Relaxed structures: Imma SiB3(100) on F-43m AlSb(100)

1 cell of SiB3(100) on 4 of AlSb(100), with [001] along [001]; the film is strained by −0.6% and −1.7% in the plane and +0.5% along its normal. The learned potential PET-MAD placed the film on the substrate, for up to three pairs of terminations. DFT then relaxed up to 6 Å on each side of the interface, with the rest of the substrate held and the rest of the film rigid, and the same atoms of each slab alone.

The interface (32 Al, 144 B, 32 Sb and 48 Si atoms), relaxed in r2SCAN+rVV10:
256
Lattice="4.3594 4.3594 0 -8.7189 8.7189 0 0 0 61.44" pbc="T T F"
Sb -1.899 4.371 6.593
Sb 1.915 4.372 6.587
Sb -6.259 8.73 6.593
Sb -2.444 8.731 6.587
Al 0.007 0.039 7.325
Al -4.352 4.399 7.325
Al -2.176 2.189 8.173
Al -6.535 6.549 8.173
Al -2.163 6.553 8.173
Al -6.523 10.913 8.173
Sb 0.01 2.143 9.765
Sb -4.349 6.503 9.765
Sb 0.01 6.577 9.771
Sb -4.35 10.936 9.771
Al 0 0 11.303
Al -4.359 4.359 11.303
Al 0 4.359 11.303
Al -4.359 8.719 11.303
Sb -2.18 4.359 12.844
Sb 2.18 4.359 12.844
Sb -6.539 8.719 12.844
Sb -2.18 8.719 12.844
Al -2.18 2.18 14.386
Al 2.18 2.18 14.386
Al -6.539 6.539 14.386
Al -2.18 6.539 14.386
Sb 0 2.18 15.927
Sb -4.359 6.539 15.927
Sb 0 6.539 15.927
Sb -4.359 10.899 15.927
Al 0 0 17.468
Al -4.359 4.359 17.468
Al 0 4.359 17.468
Al -4.359 8.719 17.468
Sb -2.18 4.359 19.009
Sb 2.18 4.359 19.009
Sb -6.539 8.719 19.009
Sb -2.18 8.719 19.009
Al -2.18 2.18 20.551
Al 2.18 2.18 20.551
Al -6.539 6.539 20.551
Al -2.18 6.539 20.551
Sb 0 2.18 22.092
Sb -4.359 6.539 22.092
Sb 0 6.539 22.092
Sb -4.359 10.899 22.092
Al 0 0 23.633
Al -4.359 4.359 23.633
Al 0 4.359 23.633
Al -4.359 8.719 23.633
Sb 2.174 4.366 25.149
Sb -2.186 8.715 25.146
Sb -2.162 4.411 25.205
Sb -6.524 8.777 25.204
Al -2.163 2.169 26.677
Al -2.203 10.885 26.657
Al -2.017 6.623 26.768
Al -6.409 10.995 26.775
Sb -4.314 6.481 28.048
Sb 0.056 2.08 28.102
Sb 0.121 6.542 28.393
Sb -4.257 10.907 28.394
Al -0.918 4.261 29.091
Al -5.331 8.643 29.078
Si 3.32 5.212 30.039
Si -5.263 5.345 30.073
B -2.353 3.91 30.564
B 0.726 7.074 30.561
B -6.751 8.288 30.561
B -3.632 11.415 30.563
B -2.031 2.231 31.095
B -3.984 4.317 31.128
B -6.384 6.619 31.097
B -8.392 8.655 31.122
Si 2.134 2.477 31.988
B -1.366 3.596 32.005
Si 0.554 4.049 32.002
B -2.596 4.902 32.018
B 0.934 6.001 31.973
Si -2.209 6.846 31.987
B -0.296 7.298 31.983
B -5.749 8.005 31.997
Si -3.799 8.412 31.997
B -7.018 9.278 32.014
B -3.386 10.34 31.979
B -4.648 11.607 31.983
B -2.043 2.253 32.92
B -3.985 4.269 32.933
B -6.393 6.624 32.921
B -8.367 8.615 32.929
B -2.31 3.932 33.468
B 0.639 6.944 33.452
B -6.699 8.316 33.465
B -3.701 11.28 33.452
Si 3.243 5.164 33.967
Si -4.916 5.729 33.964
Si 1.606 3.533 34.267
Si -3.286 7.366 34.261
B -1.499 4.749 34.746
B -0.176 6.133 34.739
B -5.889 9.136 34.746
B -4.51 10.464 34.74
B 0.17 4.465 35.3
B -1.843 6.424 35.291
B -4.214 8.8 35.298
B -6.182 10.806 35.294
Si 0.003 0.248 36.214
Si -1.656 1.939 36.209
B -1.16 3.826 36.214
Si -4.375 4.59 36.216
B -2.445 5.051 36.213
B 0.768 5.841 36.212
Si -6.038 6.28 36.209
B -0.515 7.065 36.212
B -5.589 8.21 36.214
B -6.832 9.486 36.214
B -3.565 10.125 36.212
B -4.805 11.397 36.213
B 0.161 4.475 37.137
B -1.839 6.418 37.14
B -4.218 8.806 37.138
B -6.177 10.804 37.142
B -1.501 4.752 37.683
B -0.174 6.143 37.681
B -5.891 9.145 37.682
B -4.501 10.465 37.681
Si 1.614 3.547 38.167
Si -3.29 7.352 38.168
Si 3.246 5.171 38.456
Si -4.923 5.728 38.456
B -2.323 3.925 38.941
B 0.647 6.964 38.945
B -6.714 8.321 38.941
B -3.682 11.288 38.943
B -2.038 2.265 39.487
B -3.998 4.266 39.483
B -6.378 6.65 39.486
B -8.379 8.599 39.482
Si 2.164 2.41 40.413
B -1.385 3.586 40.409
Si 0.501 4.101 40.406
B -2.625 4.858 40.41
B 0.95 6.031 40.412
Si -2.176 6.787 40.411
B -0.292 7.307 40.411
B -5.771 8.021 40.409
Si -3.836 8.478 40.407
B -7.054 9.244 40.409
B -3.34 10.365 40.412
B -4.624 11.59 40.41
B -2.038 2.267 41.335
B -3.997 4.265 41.34
B -6.378 6.654 41.335
B -8.378 8.598 41.337
B -2.321 3.926 41.878
B 0.649 6.965 41.879
B -6.714 8.323 41.878
B -3.681 11.291 41.88
Si 3.249 5.172 42.365
Si -4.925 5.727 42.364
Si 1.616 3.549 42.653
Si -3.293 7.351 42.653
B -1.502 4.748 43.14
B -0.175 6.141 43.138
B -5.892 9.143 43.142
B -4.503 10.464 43.139
B 0.161 4.47 43.683
B -1.839 6.419 43.679
B -4.218 8.804 43.684
B -6.178 10.805 43.68
Si 0.003 0.248 44.608
Si -1.656 1.939 44.604
B -1.16 3.826 44.609
Si -4.375 4.59 44.61
B -2.445 5.051 44.608
B 0.768 5.841 44.606
Si -6.038 6.28 44.603
B -0.515 7.065 44.607
B -5.589 8.21 44.609
B -6.832 9.486 44.609
B -3.565 10.125 44.607
B -4.805 11.397 44.607
B 0.161 4.475 45.532
B -1.839 6.418 45.535
B -4.218 8.806 45.532
B -6.177 10.804 45.537
B -1.501 4.752 46.077
B -0.174 6.143 46.075
B -5.891 9.145 46.076
B -4.501 10.465 46.075
Si 1.614 3.547 46.561
Si -3.29 7.352 46.562
Si -4.923 5.728 46.85
Si 3.246 5.171 46.85
B -2.323 3.925 47.336
B 0.647 6.964 47.339
B -6.714 8.321 47.335
B -3.682 11.288 47.338
B -2.038 2.265 47.881
B -3.998 4.266 47.877
B -6.378 6.65 47.881
B -8.379 8.599 47.877
Si 2.164 2.41 48.807
B -1.385 3.586 48.804
Si 0.501 4.101 48.8
B -2.625 4.858 48.805
B 0.95 6.031 48.806
Si -2.176 6.787 48.805
B -0.292 7.307 48.806
B -5.771 8.021 48.804
Si -3.836 8.478 48.801
B -7.054 9.244 48.804
B -3.34 10.365 48.806
B -4.624 11.59 48.805
B -2.043 2.266 49.719
B -3.992 4.266 49.721
B -6.376 6.654 49.718
B -8.379 8.598 49.719
B -2.317 3.924 50.27
B 0.642 6.966 50.271
B -6.717 8.324 50.27
B -3.678 11.286 50.271
Si 3.247 5.171 50.722
Si -4.92 5.724 50.723
Si 1.62 3.545 50.993
Si -3.295 7.35 50.993
B -1.481 4.738 51.543
B -0.196 6.151 51.542
B -5.904 9.161 51.544
B -4.491 10.447 51.542
B 0.187 4.476 52.061
B -1.864 6.414 52.061
B -4.229 8.781 52.062
B -6.167 10.83 52.06
Si -0.054 0.28 52.991
Si -1.642 1.867 52.99
B -1.11 3.744 53.003
Si -4.391 4.659 52.997
B -2.459 4.994 52.986
B 0.783 5.894 52.985
Si -5.979 6.247 52.991
B -0.566 7.143 53.008
B -5.646 8.182 52.985
B -6.896 9.531 53.007
B -3.499 10.078 53.007
B -4.749 11.426 52.985
B 0.267 4.474 53.893
B -1.94 6.411 53.896
B -4.228 8.703 53.894
B -6.166 10.907 53.895
B -1.354 4.837 54.283
B -0.317 6.048 54.284
B -5.799 9.285 54.282
B -4.592 10.326 54.284
Si 1.928 3.851 54.862
Si -3.609 7.036 54.851

The strained slab of Imma SiB3(100) alone (144 B and 48 Si atoms), relaxed in r2SCAN+rVV10:
192
Lattice="4.3594 4.3594 0 -8.7189 8.7189 0 0 0 38.4" pbc="T T F"
Si 2.993 4.921 6.741
Si -4.66 5.986 6.737
B -2.413 3.799 7.381
B 0.745 7.108 7.38
B -6.847 8.233 7.381
B -3.538 11.392 7.38
B -2.02 2.188 7.798
B -4.008 4.359 7.798
B -6.287 6.639 7.799
B -8.458 8.627 7.799
Si 2.138 2.491 8.684
B -1.331 3.565 8.689
Si 0.563 4.065 8.686
B -2.579 4.896 8.694
B 0.911 6.011 8.693
Si -2.231 6.842 8.686
B -0.337 7.342 8.689
B -5.75 8.068 8.695
Si -3.805 8.416 8.686
B -7.081 9.316 8.69
B -3.305 10.31 8.689
B -4.635 11.558 8.693
B -2.033 2.256 9.646
B -3.994 4.291 9.646
B -6.356 6.652 9.646
B -8.391 8.614 9.646
B -2.317 3.923 10.153
B 0.65 6.983 10.153
B -6.724 8.329 10.154
B -3.664 11.297 10.153
Si 3.235 5.163 10.687
Si -4.903 5.743 10.688
Si 1.607 3.536 10.955
Si -3.275 7.371 10.955
B -1.497 4.762 11.433
B -0.173 6.145 11.432
B -5.888 9.152 11.434
B -4.501 10.473 11.432
B 0.171 4.475 11.983
B -1.84 6.433 11.984
B -4.212 8.809 11.983
B -6.176 10.817 11.984
Si 0.008 0.256 12.905
Si -1.652 1.947 12.9
B -1.156 3.834 12.905
Si -4.371 4.598 12.907
B -2.44 5.059 12.904
B 0.772 5.849 12.903
Si -6.034 6.289 12.9
B -0.511 7.073 12.903
B -5.585 8.219 12.905
B -6.827 9.495 12.905
B -3.561 10.133 12.903
B -4.801 11.406 12.904
B 0.165 4.483 13.828
B -1.834 6.427 13.831
B -4.214 8.815 13.829
B -6.173 10.813 13.833
B -1.497 4.76 14.373
B -0.17 6.151 14.372
B -5.886 9.153 14.373
B -4.497 10.474 14.371
Si 1.619 3.555 14.858
Si -3.286 7.36 14.859
Si 3.25 5.179 15.147
Si -4.919 5.736 15.146
B -2.319 3.934 15.632
B 0.651 6.972 15.636
B -6.71 8.329 15.632
B -3.677 11.296 15.634
B -2.034 2.273 16.178
B -3.994 4.274 16.174
B -6.374 6.658 16.177
B -8.374 8.607 16.173
Si 2.168 2.418 17.104
B -1.381 3.594 17.1
Si 0.505 4.109 17.097
B -2.621 4.866 17.101
B 0.954 6.039 17.102
Si -2.172 6.795 17.102
B -0.288 7.315 17.102
B -5.767 8.029 17.1
Si -3.832 8.487 17.098
B -7.05 9.252 17.1
B -3.336 10.373 17.103
B -4.62 11.599 17.101
B -2.034 2.276 18.026
B -3.993 4.273 18.03
B -6.374 6.663 18.026
B -8.374 8.606 18.028
B -2.317 3.934 18.569
B 0.653 6.973 18.57
B -6.709 8.331 18.569
B -3.677 11.299 18.571
Si 3.253 5.18 19.056
Si -4.921 5.735 19.055
Si 1.62 3.557 19.344
Si -3.289 7.359 19.344
B -1.498 4.757 19.831
B -0.171 6.149 19.829
B -5.888 9.152 19.833
B -4.498 10.473 19.83
B 0.165 4.479 20.374
B -1.835 6.427 20.37
B -4.214 8.812 20.375
B -6.173 10.813 20.371
Si 0.008 0.256 21.299
Si -1.652 1.947 21.295
B -1.156 3.834 21.3
Si -4.371 4.598 21.301
B -2.44 5.059 21.299
B 0.772 5.849 21.297
Si -6.034 6.289 21.294
B -0.511 7.073 21.298
B -5.585 8.219 21.3
B -6.827 9.495 21.3
B -3.561 10.133 21.297
B -4.801 11.406 21.298
B 0.165 4.483 22.223
B -1.834 6.427 22.225
B -4.214 8.815 22.223
B -6.173 10.813 22.228
B -1.497 4.76 22.768
B -0.17 6.151 22.766
B -5.886 9.153 22.767
B -4.497 10.474 22.766
Si 1.619 3.555 23.252
Si -3.286 7.36 23.253
Si 3.25 5.179 23.541
Si -4.919 5.736 23.541
B -2.319 3.934 24.027
B 0.651 6.972 24.03
B -6.71 8.329 24.026
B -3.677 11.296 24.029
B -2.034 2.273 24.572
B -3.994 4.274 24.568
B -6.374 6.658 24.572
B -8.374 8.607 24.568
Si 2.168 2.418 25.498
B -1.381 3.594 25.495
Si 0.505 4.109 25.491
B -2.621 4.866 25.496
B 0.954 6.039 25.497
Si -2.172 6.795 25.496
B -0.288 7.315 25.497
B -5.767 8.029 25.494
Si -3.832 8.487 25.492
B -7.05 9.252 25.495
B -3.336 10.373 25.497
B -4.62 11.599 25.496
B -2.039 2.274 26.41
B -3.987 4.274 26.412
B -6.372 6.662 26.409
B -8.375 8.606 26.41
B -2.312 3.932 26.961
B 0.646 6.974 26.962
B -6.713 8.332 26.961
B -3.674 11.295 26.962
Si 3.252 5.179 27.413
Si -4.916 5.732 27.414
Si 1.624 3.554 27.684
Si -3.29 7.358 27.684
B -1.477 4.746 28.234
B -0.191 6.159 28.233
B -5.9 9.169 28.235
B -4.487 10.456 28.233
B 0.192 4.484 28.752
B -1.86 6.422 28.752
B -4.225 8.789 28.753
B -6.163 10.838 28.751
Si -0.05 0.288 29.682
Si -1.638 1.876 29.681
B -1.106 3.752 29.694
Si -4.387 4.668 29.688
B -2.454 5.002 29.677
B 0.787 5.903 29.675
Si -5.975 6.256 29.682
B -0.561 7.151 29.699
B -5.641 8.19 29.675
B -6.892 9.539 29.698
B -3.495 10.086 29.698
B -4.745 11.434 29.676
B 0.271 4.482 30.584
B -1.935 6.419 30.587
B -4.224 8.711 30.585
B -6.162 10.915 30.586
B -1.349 4.845 30.974
B -0.313 6.056 30.975
B -5.795 9.293 30.973
B -4.587 10.334 30.975
Si -3.605 7.044 31.542
Si 1.932 3.859 31.553

The interface (32 Al, 144 B, 32 Sb and 48 Si atoms), relaxed in r2SCAN+rVV10:
256
Lattice="4.3594 4.3594 0 -8.7189 8.7189 0 0 0 64" pbc="T T F"
Sb 2.084 4.363 6.937
Sb -2.275 8.722 6.937
Al 2.197 5.917 8.945
Al -2.163 10.276 8.945
Al 2.192 2.814 8.951
Al -2.167 7.173 8.951
Sb 0.013 2.181 10.346
Sb -4.346 6.54 10.346
Sb 0.017 6.556 10.34
Sb -4.342 10.915 10.34
Al -4.339 4.366 11.903
Al -0.022 4.369 11.891
Al -8.699 8.725 11.903
Al -4.381 8.729 11.891
Sb -2.18 4.359 13.431
Sb 2.18 4.359 13.431
Sb -6.539 8.719 13.431
Sb -2.18 8.719 13.431
Al -2.18 2.18 14.972
Al 2.18 2.18 14.972
Al -6.539 6.539 14.972
Al -2.18 6.539 14.972
Sb 0 2.18 16.514
Sb -4.359 6.539 16.514
Sb 0 6.539 16.514
Sb -4.359 10.899 16.514
Al 0 0 18.055
Al -4.359 4.359 18.055
Al 0 4.359 18.055
Al -4.359 8.719 18.055
Sb -2.18 4.359 19.596
Sb 2.18 4.359 19.596
Sb -6.539 8.719 19.596
Sb -2.18 8.719 19.596
Al -2.18 2.18 21.137
Al 2.18 2.18 21.137
Al -6.539 6.539 21.137
Al -2.18 6.539 21.137
Sb 0 2.18 22.679
Sb -4.359 6.539 22.679
Sb 0 6.539 22.679
Sb -4.359 10.899 22.679
Al 0 0 24.22
Al -4.359 4.359 24.22
Al 0 4.359 24.22
Al -4.359 8.719 24.22
Sb -2.18 4.359 25.761
Sb 2.18 4.359 25.761
Sb -6.539 8.719 25.761
Sb -2.18 8.719 25.761
Al -2.102 2.208 27.307
Al 2.127 2.156 27.298
Al -2.233 6.517 27.296
Al -6.465 6.566 27.308
Sb 0.01 6.417 28.707
Sb -4.351 10.774 28.712
Sb 0.021 2.35 28.967
Sb -4.339 6.711 28.965
Al 4.038 4.301 30.028
Al -0.303 8.662 30.025
Al 0.054 4.598 30.686
Al -4.317 8.948 30.689
Sb -2.405 3.995 31.405
Sb -6.785 8.356 31.407
Si 3.304 3.789 32.253
Si -1.016 8.189 32.261
B 0.553 5.262 32.691
B -3.802 9.595 32.693
B 1.709 6.573 32.818
B -2.674 10.935 32.816
B 2.157 4.95 33.343
B 0.042 6.863 33.308
B -2.191 9.324 33.345
B -4.343 11.193 33.303
Si -2.501 5.055 33.874
Si -6.868 9.407 33.87
B -0.575 5.482 34.124
B -4.924 9.794 34.124
B 0.731 4.26 34.154
B -3.593 8.598 34.164
B -1.642 1.949 34.274
Si 0.306 2.331 34.319
B -2.968 3.165 34.266
B -6.027 6.348 34.266
Si -4.053 6.693 34.335
B -7.377 7.535 34.259
B 0.012 6.847 35.132
B -4.364 11.185 35.127
B 2.044 4.929 35.155
B -2.315 9.301 35.156
B 0.323 5.191 35.644
B -4.019 9.524 35.646
B 1.695 6.566 35.705
B -2.691 10.949 35.701
Si 2.913 3.421 36.169
Si -0.87 8.344 36.172
Si 1.236 1.823 36.509
Si -3.627 5.661 36.499
B -0.519 4.406 36.945
B -4.852 8.736 36.948
B -1.857 3.04 36.972
B -6.247 7.426 36.969
B -0.187 2.747 37.537
B -2.192 4.717 37.506
B -4.568 7.08 37.534
B -6.532 9.098 37.505
B -1.509 2.11 38.435
B -2.793 3.335 38.434
B 0.419 4.125 38.432
Si 2.354 4.583 38.43
B -0.864 5.349 38.432
B -5.938 6.494 38.435
Si -0.364 7.233 38.436
B -7.18 7.77 38.435
B -3.914 8.409 38.432
Si -2.027 8.924 38.429
B -5.154 9.681 38.433
Si -4.705 11.61 38.434
B -0.188 2.759 39.358
B -2.187 4.702 39.361
B -4.567 7.091 39.358
B -6.526 9.088 39.363
B -1.85 3.036 39.903
B -0.523 4.427 39.901
B -6.239 7.429 39.902
B -4.85 8.749 39.901
Si 1.266 1.831 40.387
Si -3.639 5.636 40.389
Si 2.897 3.455 40.676
Si -0.912 8.372 40.676
B 0.298 5.248 41.165
B 1.688 6.569 41.162
B -4.03 9.572 41.164
B -2.703 10.964 41.161
B 1.973 4.908 41.707
B 0.013 6.91 41.703
B -2.367 9.294 41.706
B -4.368 11.242 41.703
B -1.734 1.869 42.63
Si 0.152 2.385 42.627
B -2.974 3.142 42.631
B 0.601 4.315 42.632
Si -2.525 5.071 42.631
B -0.641 5.591 42.632
B -6.12 6.305 42.63
Si -4.185 6.762 42.627
B -7.403 7.528 42.63
B -3.689 8.649 42.632
Si -6.904 9.413 42.633
B -4.973 9.874 42.631
B 1.972 4.911 43.555
B 0.013 6.909 43.56
B -2.367 9.298 43.555
B -4.367 11.242 43.558
B 0.3 5.249 44.1
B 1.689 6.57 44.098
B -4.03 9.575 44.1
B -2.703 10.966 44.099
Si 2.9 3.456 44.586
Si -0.914 8.37 44.584
Si 1.267 1.833 44.873
Si -3.642 5.635 44.873
B -1.851 3.033 45.361
B -0.524 4.425 45.358
B -6.241 7.427 45.362
B -4.851 8.748 45.359
B -0.188 2.754 45.904
B -2.188 4.703 45.9
B -4.567 7.088 45.904
B -6.526 9.089 45.9
B -1.509 2.11 46.829
B -2.793 3.335 46.828
B 0.419 4.125 46.827
Si 2.354 4.583 46.824
B -0.864 5.349 46.827
B -5.938 6.494 46.829
Si -0.364 7.233 46.831
B -7.18 7.77 46.829
B -3.914 8.409 46.827
Si -2.027 8.924 46.824
B -5.154 9.681 46.828
Si -4.705 11.61 46.829
B -0.188 2.759 47.752
B -2.187 4.702 47.755
B -4.567 7.091 47.752
B -6.526 9.088 47.757
B -1.85 3.036 48.297
B -0.523 4.427 48.296
B -6.239 7.429 48.297
B -4.85 8.749 48.295
Si 1.266 1.831 48.782
Si -3.639 5.636 48.783
Si 2.897 3.455 49.071
Si -0.912 8.372 49.07
B 0.298 5.248 49.559
B 1.688 6.569 49.556
B -4.03 9.572 49.558
B -2.703 10.964 49.556
B 1.973 4.908 50.102
B 0.013 6.91 50.097
B -2.367 9.294 50.101
B -4.368 11.242 50.097
B -1.734 1.869 51.024
Si 0.152 2.385 51.021
B -2.974 3.142 51.025
B 0.601 4.315 51.026
Si -2.525 5.071 51.026
B -0.641 5.591 51.026
B -6.12 6.305 51.024
Si -4.185 6.762 51.022
B -7.403 7.528 51.024
B -3.689 8.649 51.026
Si -6.904 9.413 51.028
B -4.973 9.874 51.025
B 1.968 4.91 51.939
B 0.019 6.91 51.941
B -2.365 9.297 51.939
B -4.368 11.242 51.939
B 0.293 5.25 52.492
B 1.694 6.568 52.49
B -4.027 9.57 52.492
B -2.706 10.968 52.49
Si 2.899 3.455 52.943
Si -0.909 8.367 52.943
Si 1.271 1.829 53.214
Si -3.643 5.634 53.213
B -1.829 3.022 53.764
B -0.544 4.435 53.763
B -6.253 7.445 53.764
B -4.839 8.731 53.762
B -0.161 2.76 54.281
B -2.213 4.698 54.282
B -4.578 7.065 54.282
B -6.516 9.114 54.281
B -1.459 2.028 55.224
B -2.807 3.278 55.206
B 0.434 4.178 55.205
Si 2.368 4.511 55.211
B -0.914 5.427 55.228
B -5.994 6.466 55.205
Si -0.38 7.303 55.217
B -7.245 7.815 55.227
B -3.848 8.362 55.227
Si -1.968 8.891 55.211
B -5.098 9.71 55.206
Si -4.762 11.642 55.212
B -0.082 2.758 56.113
B -2.288 4.695 56.117
B -4.577 6.987 56.115
B -6.515 9.191 56.115
B -1.702 3.12 56.504
B -0.666 4.332 56.505
B -6.148 7.569 56.503
B -4.94 8.61 56.505
Si 1.579 2.135 57.083
Si -3.958 5.32 57.071

The interface (32 Al, 144 B, 32 Sb and 48 Si atoms), relaxed in r2SCAN+rVV10:
256
Lattice="4.3594 4.3594 0 -8.7189 8.7189 0 0 0 61.44" pbc="T T F"
Sb -1.899 4.371 6.617
Sb 1.915 4.372 6.611
Sb -6.259 8.73 6.617
Sb -2.444 8.731 6.611
Al 0.007 0.039 7.349
Al -4.352 4.399 7.349
Al -2.176 2.189 8.197
Al -6.535 6.549 8.197
Al -2.163 6.553 8.197
Al -6.523 10.913 8.197
Sb 0.01 2.143 9.789
Sb -4.349 6.503 9.789
Sb 0.01 6.577 9.795
Sb -4.35 10.936 9.795
Al 0 0 11.327
Al -4.359 4.359 11.327
Al 0 4.359 11.327
Al -4.359 8.719 11.327
Sb -2.18 4.359 12.868
Sb 2.18 4.359 12.868
Sb -6.539 8.719 12.868
Sb -2.18 8.719 12.868
Al -2.18 2.18 14.41
Al 2.18 2.18 14.41
Al -6.539 6.539 14.41
Al -2.18 6.539 14.41
Sb 0 2.18 15.951
Sb -4.359 6.539 15.951
Sb 0 6.539 15.951
Sb -4.359 10.899 15.951
Al 0 0 17.492
Al -4.359 4.359 17.492
Al 0 4.359 17.492
Al -4.359 8.719 17.492
Sb -2.18 4.359 19.034
Sb 2.18 4.359 19.034
Sb -6.539 8.719 19.034
Sb -2.18 8.719 19.034
Al -2.18 2.18 20.575
Al 2.18 2.18 20.575
Al -6.539 6.539 20.575
Al -2.18 6.539 20.575
Sb 0 2.18 22.116
Sb -4.359 6.539 22.116
Sb 0 6.539 22.116
Sb -4.359 10.899 22.116
Al 0 0 23.657
Al -4.359 4.359 23.657
Al 0 4.359 23.657
Al -4.359 8.719 23.657
Sb -2.21 8.578 25.119
Sb 2.16 4.26 25.245
Sb -6.575 8.911 25.197
Sb -2.066 4.348 25.295
Al -2.417 10.899 26.311
Al -1.939 2.053 26.755
Al -2.053 6.573 26.906
Al 2.066 2.236 27.072
Sb -4.563 6.498 27.622
Sb 0.297 6.636 28.235
Sb -4.245 11.251 28.186
Al -4.786 8.78 28.905
Sb -0.251 1.7 28.989
Al -0.497 4.346 29.15
Si -2.464 8.229 29.61
Si -5.241 5.567 29.868
B -2.197 4.35 30.248
B -6.4 8.64 30.24
B -3.375 11.839 30.24
B 0.988 7.421 30.268
B -8.012 9.117 30.73
B -1.753 2.727 30.798
B -3.795 4.675 30.838
B -6.147 7.007 30.857
Si 2.423 2.917 31.649
Si -1.918 7.186 31.613
Si -3.601 8.897 31.635
B -4.415 12.163 31.632
B -1.138 4.091 31.671
Si 0.835 4.475 31.685
B -2.439 5.315 31.716
B 1.299 6.373 31.689
B 0.009 7.608 31.712
B -5.482 8.365 31.735
B -6.678 9.693 31.664
B -3.218 10.838 31.703
B -1.729 2.691 32.618
B -3.754 4.646 32.637
B -6.187 7.059 32.648
B -8.092 9.118 32.578
B -3.503 11.798 33.143
B -2.077 4.378 33.165
B 0.96 7.325 33.165
B -6.44 8.746 33.16
Si -0.273 1.818 33.66
Si -5.24 5.581 33.655
Si -2.511 8.313 33.92
Si 1.333 3.459 33.958
B -1.269 5.217 34.433
B 0.114 6.535 34.436
B -5.615 9.56 34.432
B -4.296 10.951 34.425
B 0.399 4.879 34.995
B -1.569 6.889 34.97
B -3.94 9.268 34.967
B -5.951 11.227 34.985
Si 0.236 0.671 35.903
Si -1.427 2.362 35.897
B -0.978 4.292 35.902
Si -4.104 5.048 35.901
B -2.221 5.568 35.902
B 1.046 6.206 35.9
Si -5.764 6.739 35.897
B -0.194 7.479 35.901
B -5.268 8.626 35.902
B -6.553 9.851 35.901
B -3.34 10.641 35.9
B -4.623 11.865 35.9
B 0.393 4.888 36.825
B -1.566 6.886 36.83
B -3.947 9.275 36.825
B -5.946 11.219 36.828
B -1.28 5.226 37.37
B 0.11 6.547 37.368
B -5.609 9.552 37.37
B -4.282 10.943 37.369
Si 1.321 3.433 37.856
Si -2.494 8.347 37.854
Si -0.312 1.81 38.143
Si -5.221 5.612 38.143
B -2.103 4.402 38.628
B 0.929 7.369 38.631
B -6.431 8.726 38.629
B -3.461 11.764 38.632
B -1.767 2.731 39.174
B -3.768 4.68 39.17
B -6.146 7.065 39.175
B -8.106 9.066 39.17
Si 2.435 2.868 40.099
B -1.16 4.102 40.097
Si 0.775 4.56 40.094
B -2.443 5.326 40.097
B 1.271 6.447 40.099
Si -1.944 7.21 40.101
B -0.013 7.672 40.098
B -5.493 8.386 40.097
Si -3.607 8.901 40.094
B -6.733 9.658 40.098
B -3.158 10.831 40.099
B -4.4 12.107 40.099
B -1.767 2.736 41.022
B -3.767 4.68 41.025
B -6.146 7.068 41.023
B -8.105 9.066 41.027
B -2.102 4.404 41.566
B 0.93 7.372 41.568
B -6.429 8.726 41.566
B -3.459 11.765 41.567
Si -0.314 1.808 42.052
Si -5.218 5.613 42.053
Si 1.318 3.432 42.341
Si -2.492 8.349 42.341
B -1.281 5.225 42.83
B 0.108 6.546 42.826
B -5.61 9.549 42.828
B -4.283 10.942 42.826
B 0.393 4.885 43.372
B -1.566 6.887 43.367
B -3.947 9.271 43.371
B -5.947 11.219 43.367
Si 0.236 0.671 44.298
Si -1.427 2.362 44.291
B -0.978 4.292 44.297
Si -4.104 5.048 44.296
B -2.221 5.568 44.296
B 1.046 6.206 44.294
Si -5.764 6.739 44.292
B -0.194 7.479 44.295
B -5.268 8.626 44.297
B -6.553 9.851 44.295
B -3.34 10.641 44.294
B -4.623 11.865 44.294
B 0.393 4.888 45.22
B -1.566 6.886 45.224
B -3.947 9.275 45.219
B -5.946 11.219 45.222
B -1.28 5.226 45.764
B 0.11 6.547 45.763
B -5.609 9.552 45.765
B -4.282 10.943 45.763
Si -2.494 8.347 46.249
Si 1.321 3.433 46.25
Si -0.312 1.81 46.538
Si -5.221 5.612 46.538
B -2.103 4.402 47.023
B 0.929 7.369 47.025
B -6.431 8.726 47.024
B -3.461 11.764 47.027
B -1.767 2.731 47.568
B -3.768 4.68 47.564
B -6.146 7.065 47.569
B -8.106 9.066 47.565
Si 2.435 2.868 48.493
B -1.16 4.102 48.491
Si 0.775 4.56 48.489
B -2.443 5.326 48.492
B 1.271 6.447 48.494
Si -1.944 7.21 48.495
B -0.013 7.672 48.492
B -5.493 8.386 48.491
Si -3.607 8.901 48.488
B -6.733 9.658 48.492
B -3.158 10.831 48.494
B -4.4 12.107 48.494
B -1.755 2.726 49.422
B -3.766 4.681 49.392
B -6.15 7.069 49.393
B -8.109 9.076 49.426
B -2.103 4.399 49.949
B -6.43 8.728 49.95
B 0.936 7.374 49.961
B -3.459 11.769 49.961
Si -5.199 5.633 50.385
Si -0.318 1.796 50.516
Si -2.474 8.362 50.624
Si 1.322 3.436 50.759
B -1.293 5.248 51.2
B 0.099 6.561 51.227
B -5.582 9.539 51.203
B -4.272 10.929 51.228
B -1.598 6.928 51.691
B -3.901 9.231 51.7
B 0.364 4.9 51.798
B -5.934 11.197 51.798
Si -4.185 5.109 52.638
B -2.325 5.608 52.609
Si -5.725 6.644 52.636
B -5.222 8.505 52.613
B -1.072 4.293 52.666
B 1.016 6.244 52.733
B -0.238 7.567 52.664
B -6.537 9.761 52.667
B -3.268 10.593 52.666
B -4.59 11.849 52.735
Si 0.267 0.653 52.894
Si -1.453 2.374 52.87
B -1.666 6.975 53.469
B -3.857 9.163 53.477
B 0.325 4.874 53.642
B -5.959 11.155 53.645
B -1.292 5.417 53.933
B -5.416 9.537 53.937
B -0.134 6.511 53.991
B -4.323 10.696 53.99
Si 1.055 3.17 54.407
Si -0.526 1.596 54.928
